Relaxed surfaces of VSiAs (P4/nmm)

Miller indices refer to the conventional cell with roughly a = 3.4 Å, c = 7.5 Å. A slab's termination, or an adsorbate's site, needn't be the most stable one. Unless it was free, the lattice is the bulk crystal's, which may come from another functional.

A (001) slab (4 As, 4 Si and 4 V atoms), relaxed in RPBE:
12
Lattice="3.4256 0 0 0 3.4256 0 0 0 27.9127" pbc="T T F"
As 2.569 2.569 7.308
V 0.856 0.856 8.303
Si 2.569 0.856 10.181
Si 0.856 2.569 10.181
V 2.569 2.569 12.086
As 0.856 0.856 13.086
As 2.569 2.569 14.827
V 0.856 0.856 15.827
Si 2.569 0.856 17.732
Si 0.856 2.569 17.732
V 2.569 2.569 19.61
As 0.856 0.856 20.605

A (001) slab with H added as an adsorbate (16 As, 1 H, 16 Si and 16 V atoms), relaxed in RPBE with the first 24 atoms held:
49
Lattice="6.8511 0 0 0 6.8511 0 0 0 27.9127" pbc="T T F"
As 2.569 2.569 6.058
As 5.995 2.569 6.058
As 2.569 5.995 6.058
As 5.995 5.995 6.058
V 0.856 0.856 7.053
V 4.282 0.856 7.053
V 0.856 4.282 7.053
V 4.282 4.282 7.053
Si 2.569 0.856 8.931
Si 5.995 0.856 8.931
Si 0.856 2.569 8.931
Si 4.282 2.569 8.931
Si 2.569 4.282 8.931
Si 5.995 4.282 8.931
Si 0.856 5.995 8.931
Si 4.282 5.995 8.931
V 2.569 2.569 10.836
V 5.995 2.569 10.836
V 2.569 5.995 10.836
V 5.995 5.995 10.836
As 0.856 0.856 11.836
As 4.282 0.856 11.836
As 0.856 4.282 11.836
As 4.282 4.282 11.836
As 2.57 2.57 13.561
As 5.994 2.57 13.561
As 2.57 5.994 13.561
As 5.994 5.994 13.561
V 0.856 0.856 14.556
V 4.282 0.856 14.566
V 0.856 4.282 14.566
V 4.282 4.282 14.572
Si 2.57 0.856 16.462
Si 5.993 0.856 16.462
Si 0.856 2.57 16.462
Si 4.282 2.567 16.476
Si 2.567 4.282 16.476
Si 5.997 4.282 16.476
Si 0.856 5.993 16.462
Si 4.282 5.997 16.476
V 2.577 2.577 18.357
V 5.987 2.577 18.357
V 2.577 5.987 18.357
V 5.987 5.987 18.357
As 0.856 0.856 19.351
As 4.282 0.856 19.387
As 0.856 4.282 19.387
As 4.282 4.282 19.361
H 0.856 0.856 20.885

A (001) slab with H added as an adsorbate (16 As, 1 H, 16 Si and 16 V atoms), relaxed in RPBE with the first 24 atoms held:
49
Lattice="6.8511 0 0 0 6.8511 0 0 0 27.9127" pbc="T T F"
As 2.569 2.569 6.058
As 5.995 2.569 6.058
As 2.569 5.995 6.058
As 5.995 5.995 6.058
V 0.856 0.856 7.053
V 4.282 0.856 7.053
V 0.856 4.282 7.053
V 4.282 4.282 7.053
Si 2.569 0.856 8.931
Si 5.995 0.856 8.931
Si 0.856 2.569 8.931
Si 4.282 2.569 8.931
Si 2.569 4.282 8.931
Si 5.995 4.282 8.931
Si 0.856 5.995 8.931
Si 4.282 5.995 8.931
V 2.569 2.569 10.836
V 5.995 2.569 10.836
V 2.569 5.995 10.836
V 5.995 5.995 10.836
As 0.856 0.856 11.836
As 4.282 0.856 11.836
As 0.856 4.282 11.836
As 4.282 4.282 11.836
As 2.569 2.569 13.571
As 5.995 2.569 13.567
As 2.569 5.995 13.567
As 5.995 5.995 13.571
V 0.855 0.855 14.569
V 4.283 0.855 14.569
V 0.855 4.283 14.569
V 4.283 4.283 14.569
Si 2.569 0.852 16.476
Si 5.995 0.853 16.489
Si 0.852 2.569 16.476
Si 4.286 2.569 16.476
Si 2.569 4.286 16.476
Si 5.995 4.285 16.489
Si 0.853 5.995 16.489
Si 4.285 5.995 16.489
V 5.995 5.995 18.323
V 2.569 2.569 18.357
V 5.995 2.569 18.386
V 2.569 5.995 18.386
As 0.857 0.857 19.381
As 4.282 0.857 19.381
As 0.857 4.282 19.381
As 4.282 4.282 19.381
H 2.569 2.569 20.048

A (001) slab with OH added as an adsorbate (16 As, 1 H, 1 O, 16 Si and 16 V atoms), relaxed in RPBE with the first 24 atoms held:
50
Lattice="6.8511 0 0 0 6.8511 0 0 0 27.9127" pbc="T T F"
As 2.569 2.569 6.058
As 5.995 2.569 6.058
As 2.569 5.995 6.058
As 5.995 5.995 6.058
V 0.856 0.856 7.053
V 4.282 0.856 7.053
V 0.856 4.282 7.053
V 4.282 4.282 7.053
Si 2.569 0.856 8.931
Si 5.995 0.856 8.931
Si 0.856 2.569 8.931
Si 4.282 2.569 8.931
Si 2.569 4.282 8.931
Si 5.995 4.282 8.931
Si 0.856 5.995 8.931
Si 4.282 5.995 8.931
V 2.569 2.569 10.836
V 5.995 2.569 10.836
V 2.569 5.995 10.836
V 5.995 5.995 10.836
As 0.856 0.856 11.836
As 4.282 0.856 11.836
As 0.856 4.282 11.836
As 4.282 4.282 11.836
As 2.569 2.57 13.562
As 5.995 2.57 13.561
As 2.569 5.994 13.562
As 5.995 5.994 13.561
V 0.856 0.856 14.558
V 4.283 0.856 14.564
V 0.855 4.282 14.567
V 4.283 4.282 14.571
Si 2.571 0.856 16.465
Si 5.993 0.856 16.467
Si 0.856 2.569 16.467
Si 4.282 2.567 16.471
Si 2.567 4.282 16.472
Si 5.997 4.282 16.476
Si 0.856 5.994 16.467
Si 4.282 5.997 16.471
V 2.583 2.58 18.353
V 5.981 2.579 18.359
V 2.583 5.984 18.353
V 5.981 5.985 18.359
As 0.86 0.856 19.295
As 4.276 0.856 19.422
As 0.856 4.282 19.4
As 4.281 4.282 19.375
O 0.798 0.856 21.142
H 1.717 0.856 21.467

A (001) slab with OH added as an adsorbate (16 As, 1 H, 1 O, 16 Si and 16 V atoms), relaxed in RPBE with the first 24 atoms held:
50
Lattice="6.8511 0 0 0 6.8511 0 0 0 27.9127" pbc="T T F"
As 2.569 2.569 6.058
As 5.995 2.569 6.058
As 2.569 5.995 6.058
As 5.995 5.995 6.058
V 0.856 0.856 7.053
V 4.282 0.856 7.053
V 0.856 4.282 7.053
V 4.282 4.282 7.053
Si 2.569 0.856 8.931
Si 5.995 0.856 8.931
Si 0.856 2.569 8.931
Si 4.282 2.569 8.931
Si 2.569 4.282 8.931
Si 5.995 4.282 8.931
Si 0.856 5.995 8.931
Si 4.282 5.995 8.931
V 2.569 2.569 10.836
V 5.995 2.569 10.836
V 2.569 5.995 10.836
V 5.995 5.995 10.836
As 0.856 0.856 11.836
As 4.282 0.856 11.836
As 0.856 4.282 11.836
As 4.282 4.282 11.836
As 2.573 2.566 13.57
As 5.997 2.571 13.567
As 2.569 5.992 13.567
As 5.998 5.991 13.567
V 4.291 0.848 14.562
V 0.855 0.854 14.571
V 0.859 4.28 14.571
V 4.284 4.283 14.573
Si 2.579 0.847 16.463
Si 6.001 0.853 16.482
Si 0.864 2.569 16.488
Si 4.291 2.56 16.465
Si 2.572 4.276 16.492
Si 5.998 4.283 16.479
Si 0.857 5.994 16.481
Si 4.288 5.991 16.482
V 2.624 2.507 18.311
V 5.985 2.587 18.379
V 2.563 6.01 18.379
V 5.988 6.003 18.374
As 0.92 0.921 19.336
As 4.217 4.223 19.298
As 4.291 0.846 19.402
As 0.778 4.357 19.367
O 6.403 5.4 20.578
H 0.077 6.111 21.007
